Relaxed crystal structures

La3HgBr3 (Pm-3m), relaxed in r2SCAN+rVV10:
{"group": "Pm-3m", "cell": {"a": 6.186}, "sites": [["La", "3c", 0, 0.5, 0.5], ["Hg", "1b", 0.5, 0.5, 0.5], ["Br", "3d", 0.5, 0, 0]]}

La3GaBr3 (Pm-3m), relaxed in r2SCAN+rVV10:
{"group": "Pm-3m", "cell": {"a": 6.107}, "sites": [["La", "3c", 0, 0.5, 0.5], ["Ga", "1b", 0.5, 0.5, 0.5], ["Br", "3d", 0.5, 0, 0]]}

La3GaSeBr2 (P4/mmm), relaxed in r2SCAN+rVV10:
{"group": "P4/mmm", "cell": {"a": 6.069, "c": 6.156}, "sites": [["La", "2e", 0, 0.5, 0.5], ["La", "1c", 0.5, 0.5, 0], ["Ga", "1d", 0.5, 0.5, 0.5], ["Br", "2f", 0, 0.5, 0], ["Se", "1b", 0, 0, 0.5]]}
